Relaxed structures: Pt2Si on Ga2AsP(001)

The contact is strained to fit the semiconductor's face, in one or more orientations, and the learned potential PET-MAD chose the terminations. DFT then relaxed each cell, with the semiconductor's middle held.

A periodic cell with two interfaces (As20Ga40P16Pt40Si16), relaxed in r2SCAN:
132
Lattice="7.8608 0 0 0 7.8615 0 3.9204 -3.9152 40.5812" pbc="T T T"
As 3.93 1.965 1.39
As 7.861 1.965 1.39
As 3.93 5.896 1.39
As 7.861 5.896 1.39
Ga 1.965 1.965 2.83
Ga 5.896 1.965 2.83
Ga 1.965 5.896 2.83
Ga 5.896 5.896 2.83
P 1.965 0 4.172
P 5.896 0 4.172
P 1.965 3.931 4.172
P 5.896 3.931 4.172
Ga 3.93 0 5.513
Ga 7.861 0 5.513
Ga 3.93 3.931 5.513
Ga 7.861 3.931 5.513
As 3.93 1.966 6.958
As 7.86 1.966 6.959
As 3.93 5.896 6.958
As 7.86 5.896 6.959
Ga 1.965 1.967 8.404
Ga 5.895 1.967 8.404
Ga 1.965 5.898 8.404
Ga 5.895 5.898 8.404
P 1.964 0.002 9.753
P 5.895 0.002 9.752
P 1.964 3.932 9.753
P 5.895 3.932 9.753
Ga 3.93 0.003 11.101
Ga 7.86 0.003 11.101
Ga 3.93 3.934 11.101
Ga 7.86 3.934 11.101
As 3.928 1.968 12.55
As 7.858 1.968 12.55
As 3.928 5.899 12.55
As 7.858 5.899 12.55
Ga 1.961 1.971 14.088
Ga 5.892 1.971 14.088
Ga 1.961 5.902 14.088
Ga 5.892 5.902 14.088
Pt 1.959 0.006 15.767
Pt 5.89 0.006 15.767
Pt 3.925 1.972 15.815
Pt 7.855 1.972 15.815
Pt 1.959 3.937 15.767
Pt 5.89 3.937 15.767
Pt 3.925 5.903 15.815
Pt 7.855 5.903 15.815
Si 3.924 0.007 17.188
Si 7.854 0.007 17.188
Si 3.924 3.938 17.188
Si 7.854 3.938 17.188
Pt 1.958 0.007 18.767
Pt 5.889 0.007 18.767
Pt 3.923 1.973 18.755
Pt 7.854 1.973 18.755
Pt 1.958 3.938 18.767
Pt 5.889 3.938 18.767
Pt 3.923 5.903 18.755
Pt 7.854 5.903 18.755
Si 1.958 1.972 20.205
Si 5.888 1.972 20.205
Si 1.958 5.903 20.205
Si 5.888 5.903 20.205
Pt 3.923 -1.958 21.69
Pt 7.853 -1.958 21.69
Pt 5.888 0.007 21.69
Pt 9.818 0.007 21.69
Pt 3.923 1.972 21.691
Pt 7.853 1.972 21.691
Pt 5.888 3.937 21.69
Pt 9.818 3.937 21.69
Si 3.922 0.007 23.174
Si 7.853 0.007 23.174
Si 3.922 3.938 23.174
Si 7.853 3.938 23.174
Pt 3.923 -1.958 24.623
Pt 7.853 -1.958 24.623
Pt 5.888 0.008 24.611
Pt 9.818 0.008 24.611
Pt 3.923 1.973 24.623
Pt 7.853 1.973 24.623
Pt 5.888 3.939 24.611
Pt 9.818 3.939 24.611
Si 5.887 -1.958 26.189
Si 9.818 -1.958 26.189
Si 5.887 1.973 26.189
Si 9.818 1.973 26.189
Pt 3.922 -1.956 27.562
Pt 7.852 -1.956 27.562
Pt 5.887 0.009 27.61
Pt 9.817 0.009 27.61
Pt 3.922 1.974 27.562
Pt 7.852 1.974 27.562
Pt 5.887 3.939 27.61
Pt 9.817 3.939 27.61
Ga 3.921 0.01 29.288
Ga 7.852 0.01 29.288
Ga 3.922 3.941 29.288
Ga 7.852 3.941 29.288
As 3.921 -1.954 30.825
As 7.852 -1.954 30.825
As 3.921 1.977 30.825
As 7.852 1.977 30.825
Ga 5.886 -1.951 32.273
Ga 9.817 -1.951 32.273
Ga 5.886 1.98 32.273
Ga 9.817 1.98 32.273
P 5.886 0.015 33.62
P 9.816 0.015 33.62
P 5.886 3.946 33.62
P 9.816 3.946 33.62
Ga 3.92 0.015 34.971
Ga 7.851 0.015 34.971
Ga 3.92 3.946 34.971
Ga 7.851 3.946 34.971
As 3.92 -1.95 36.41
As 7.851 -1.95 36.41
As 3.92 1.981 36.41
As 7.851 1.981 36.41
Ga 5.886 -1.95 37.85
Ga 9.816 -1.95 37.85
Ga 5.886 1.981 37.85
Ga 9.816 1.981 37.85
P 5.886 0.015 39.192
P 9.816 0.015 39.192
P 5.886 3.946 39.192
P 9.816 3.946 39.192
Ga 3.92 0.015 40.533
Ga 7.851 0.015 40.533
Ga 3.92 3.946 40.533
Ga 7.851 3.946 40.533

A periodic cell with two interfaces (As20Ga40P16Pt40Si16), relaxed in r2SCAN:
132
Lattice="7.8608 0 0 0 7.8615 0 3.9181 -3.916 40.578" pbc="T T T"
As 3.93 1.965 1.39
As 7.861 1.965 1.39
As 3.93 5.896 1.39
As 7.861 5.896 1.39
Ga 1.965 1.965 2.83
Ga 5.896 1.965 2.83
Ga 1.965 5.896 2.83
Ga 5.896 5.896 2.83
P 1.965 0 4.172
P 5.896 0 4.172
P 1.965 3.931 4.172
P 5.896 3.931 4.172
Ga 3.93 0 5.513
Ga 7.861 0 5.513
Ga 3.93 3.931 5.513
Ga 7.861 3.931 5.513
As 3.929 1.966 6.957
As 7.859 1.966 6.957
As 3.929 5.896 6.956
As 7.859 5.896 6.957
Ga 1.963 1.966 8.402
Ga 5.894 1.966 8.402
Ga 1.963 5.897 8.401
Ga 5.894 5.897 8.401
P 1.963 0 9.753
P 5.893 0 9.753
P 1.962 3.932 9.753
P 5.893 3.932 9.753
Ga 3.928 0.002 11.099
Ga 7.858 0.002 11.099
Ga 3.928 3.932 11.099
Ga 7.858 3.932 11.099
As 3.925 1.967 12.547
As 7.856 1.967 12.548
As 3.925 5.898 12.547
As 7.856 5.898 12.547
Ga 1.959 1.969 14.086
Ga 5.889 1.969 14.086
Ga 1.959 5.9 14.086
Ga 5.889 5.9 14.086
Pt 1.957 0.004 15.765
Pt 5.887 0.004 15.765
Pt 3.922 1.97 15.812
Pt 7.853 1.97 15.812
Pt 1.957 3.935 15.765
Pt 5.887 3.935 15.765
Pt 3.922 5.901 15.812
Pt 7.853 5.901 15.812
Si 3.921 0.005 17.187
Si 7.852 0.005 17.187
Si 3.921 3.935 17.187
Si 7.852 3.935 17.187
Pt 1.956 0.005 18.765
Pt 5.886 0.005 18.765
Pt 3.921 1.97 18.753
Pt 7.851 1.97 18.753
Pt 1.956 3.936 18.765
Pt 5.886 3.936 18.765
Pt 3.921 5.901 18.753
Pt 7.851 5.901 18.753
Si 1.955 1.97 20.203
Si 5.886 1.97 20.203
Si 1.955 5.901 20.204
Si 5.886 5.901 20.203
Pt 3.92 -1.961 21.688
Pt 7.851 -1.961 21.688
Pt 5.885 0.005 21.688
Pt 9.816 0.005 21.688
Pt 3.92 1.97 21.688
Pt 7.851 1.97 21.688
Pt 5.885 3.935 21.688
Pt 9.816 3.935 21.688
Si 3.92 0.005 23.171
Si 7.851 0.005 23.171
Si 3.92 3.936 23.171
Si 7.851 3.936 23.171
Pt 3.921 -1.96 24.62
Pt 7.851 -1.96 24.62
Pt 5.886 0.006 24.608
Pt 9.816 0.006 24.608
Pt 3.921 1.971 24.62
Pt 7.851 1.971 24.62
Pt 5.886 3.936 24.608
Pt 9.816 3.936 24.608
Si 5.885 -1.96 26.185
Si 9.815 -1.96 26.185
Si 5.885 1.971 26.185
Si 9.815 1.971 26.185
Pt 3.92 -1.958 27.558
Pt 7.85 -1.958 27.558
Pt 5.885 0.006 27.606
Pt 9.815 0.006 27.606
Pt 3.92 1.972 27.558
Pt 7.85 1.972 27.558
Pt 5.885 3.937 27.606
Pt 9.815 3.937 27.606
Ga 3.919 0.008 29.284
Ga 7.849 0.008 29.284
Ga 3.919 3.939 29.284
Ga 7.849 3.939 29.284
As 3.919 -1.956 30.822
As 7.849 -1.956 30.822
As 3.919 1.975 30.822
As 7.849 1.975 30.822
Ga 5.884 -1.952 32.27
Ga 9.814 -1.952 32.27
Ga 5.884 1.978 32.27
Ga 9.814 1.978 32.27
P 5.883 0.013 33.617
P 9.814 0.013 33.617
P 5.883 3.944 33.617
P 9.814 3.944 33.617
Ga 3.918 0.015 34.968
Ga 7.849 0.015 34.968
Ga 3.918 3.945 34.968
Ga 7.849 3.945 34.968
As 3.918 -1.951 36.407
As 7.849 -1.951 36.407
As 3.918 1.98 36.407
As 7.849 1.98 36.407
Ga 5.883 -1.951 37.847
Ga 9.814 -1.951 37.847
Ga 5.883 1.98 37.847
Ga 9.814 1.98 37.847
P 5.883 0.015 39.188
P 9.814 0.015 39.188
P 5.883 3.945 39.188
P 9.814 3.945 39.188
Ga 3.918 0.015 40.529
Ga 7.849 0.015 40.529
Ga 3.918 3.945 40.529
Ga 7.849 3.945 40.529

A periodic cell with two interfaces (As20Ga53P25Pt50Si20), relaxed in r2SCAN:
168
Lattice="-7.8608 3.9307 0 -3.9304 -7.8615 0 0.0016 -2.8006 41.1515" pbc="T T T"
As -7.861 -5.896 1.39
As -3.93 -5.896 1.39
As -7.861 -1.965 1.39
As -3.93 -1.965 1.39
As -7.861 1.965 1.39
Ga -5.896 -5.896 2.83
Ga -9.826 -1.965 2.83
Ga -5.896 -1.965 2.83
Ga -1.965 -1.965 2.83
Ga -5.896 1.965 2.83
P -9.826 -3.931 4.172
P -5.896 -3.931 4.172
P -1.965 -3.931 4.172
P -5.896 0 4.172
P -1.965 0 4.172
Ga -3.93 -7.861 5.513
Ga -7.861 -3.931 5.513
Ga -3.93 -3.931 5.513
Ga -7.861 0 5.513
Ga -3.93 0 5.513
As -3.971 -5.918 6.948
As -7.825 -1.945 6.948
As -7.862 1.965 6.9
As -7.925 -5.911 6.976
As -3.868 -1.952 6.975
Ga -9.829 -1.968 8.32
Ga -5.963 -6.003 8.4
Ga -1.871 -2.017 8.417
Ga -5.832 -1.866 8.397
Ga -5.993 2.01 8.416
P -5.898 -3.934 9.577
P -2.031 -4.031 9.756
P -9.77 -3.837 9.756
P -1.737 -0.114 9.806
P -6.136 0.101 9.802
Ga -4.074 -4.077 11.027
Ga -7.724 -3.774 11.022
Ga -3.7 -7.4 11.352
Ga -8.103 -0.458 11.355
Ga -2.769 -1.272 11.645
Ga -5.108 1.253 11.639
Pt -4.677 -5.516 13.026
Pt -7.133 -2.357 13.04
Pt -9.836 -1.969 13.019
Pt -7.502 -5.132 13.108
Pt -10.249 -4.776 13.147
Pt -4.313 -2.744 13.131
Pt -1.565 -3.091 13.158
Pt -1.145 -0.364 13.316
Pt -6.735 0.358 13.319
Pt -3.941 -0.006 13.387
Si -3.122 -4.364 14.52
Si -8.69 -3.508 14.511
Si -6.252 -6.62 14.625
Si -5.558 -1.246 14.636
Si -7.873 1.961 14.686
Pt -4.705 -5.496 16.085
Pt -7.484 -5.107 16.063
Pt -10.214 -4.713 16.144
Pt -4.333 -2.765 16.089
Pt -7.112 -2.377 16.085
Pt -9.84 -1.975 16.107
Pt -5.119 -8.244 16.212
Pt -1.6 -3.156 16.151
Pt -3.941 -0.001 16.195
Pt -6.695 0.38 16.21
Si -3.532 -7.07 17.611
Si -9.041 -6.274 17.614
Si -5.915 -3.944 17.556
Si -2.765 -1.578 17.616
Si -8.285 -0.808 17.599
Pt -5.124 -8.248 19.15
Pt -4.738 -5.504 19.09
Pt -7.474 -5.112 19.083
Pt -10.222 -4.721 19.131
Pt -1.586 -3.15 19.104
Pt -4.342 -2.759 19.058
Pt -7.086 -2.373 19.072
Pt -9.836 -1.976 19.112
Pt -3.938 0.003 19.128
Pt -6.694 0.386 19.122
Si -6.329 -6.643 20.638
Si -3.183 -4.321 20.58
Si -8.628 -3.587 20.613
Si -5.503 -1.194 20.593
Si -7.864 1.972 20.605
Pt -1.593 -3.137 22.021
Pt -9.844 -1.974 22.01
Pt -5.14 -8.246 22.083
Pt -4.744 -5.477 22.121
Pt -10.226 -4.729 22.099
Pt -4.349 -2.755 22.08
Pt -7.072 -2.389 22.068
Pt -3.943 -0.009 22.148
Pt -6.679 0.383 22.068
Pt -7.469 -5.111 22.224
Si -8.246 -0.824 23.508
Si -3.6 -7.038 23.564
Si -9 -6.33 23.637
Si -2.831 -1.588 23.611
Si -5.865 -3.918 23.708
Pt -1.596 -3.192 24.886
Pt -9.868 -1.94 24.894
Pt -5.182 -8.211 24.963
Pt -10.243 -4.708 24.959
Pt -6.684 0.354 25.008
Pt -7.108 -2.339 25.07
Pt -4.689 -5.443 25.19
Pt -4.309 -2.735 25.162
Pt -7.457 -5.074 25.291
Pt -3.955 -0.023 25.33
Ga -0.115 -1.978 26.466
Ga -8.871 -3.361 26.637
Ga -9.096 -6.166 26.815
Ga -2.711 -4.425 26.854
Ga -5.694 -1.241 26.89
Ga -6.272 -8.45 27.248
Ga -5.903 -4.898 27.309
P -2.123 -2.691 28.495
P -5.889 -2.89 28.6
P -9.793 -2.435 28.564
P -5.867 0.712 28.732
P -5.931 -6.725 28.772
Ga -3.863 -6.779 29.926
Ga -7.88 -2.702 29.943
Ga -7.956 1.1 29.88
Ga -3.969 -2.798 30.008
Ga -7.892 -6.764 30.105
As -3.919 -8.735 31.362
As -3.912 -4.801 31.393
As -7.889 -4.709 31.388
As -7.859 -0.797 31.433
As -3.925 -0.875 31.497
Ga -9.83 -4.77 32.844
Ga -5.901 -4.767 32.821
Ga -5.863 -8.71 32.864
Ga -1.969 -4.774 32.859
Ga -5.905 -0.822 32.89
P -9.822 -6.718 34.209
P -5.892 -6.729 34.186
P -9.832 -2.809 34.197
P -5.899 -2.81 34.193
P -1.955 -2.81 34.204
Ga -7.859 -6.731 35.542
Ga -3.929 -6.731 35.542
Ga -7.859 -2.801 35.542
Ga -3.929 -2.801 35.542
Ga -7.859 1.13 35.542
As -3.929 -8.697 36.981
As -7.859 -4.766 36.981
As -3.929 -4.766 36.981
As -7.859 -0.835 36.981
As -3.929 -0.835 36.981
Ga -5.894 -8.697 38.42
Ga -9.824 -4.766 38.42
Ga -5.894 -4.766 38.42
Ga -1.964 -4.766 38.42
Ga -5.894 -0.835 38.42
P -9.824 -6.731 39.762
P -5.894 -6.731 39.762
P -9.824 -2.801 39.762
P -5.894 -2.801 39.762
P -1.964 -2.801 39.762
Ga -7.859 -6.731 41.103
Ga -3.929 -6.731 41.103
Ga -7.859 -2.801 41.103
Ga -3.929 -2.801 41.103
Ga -7.859 1.13 41.103
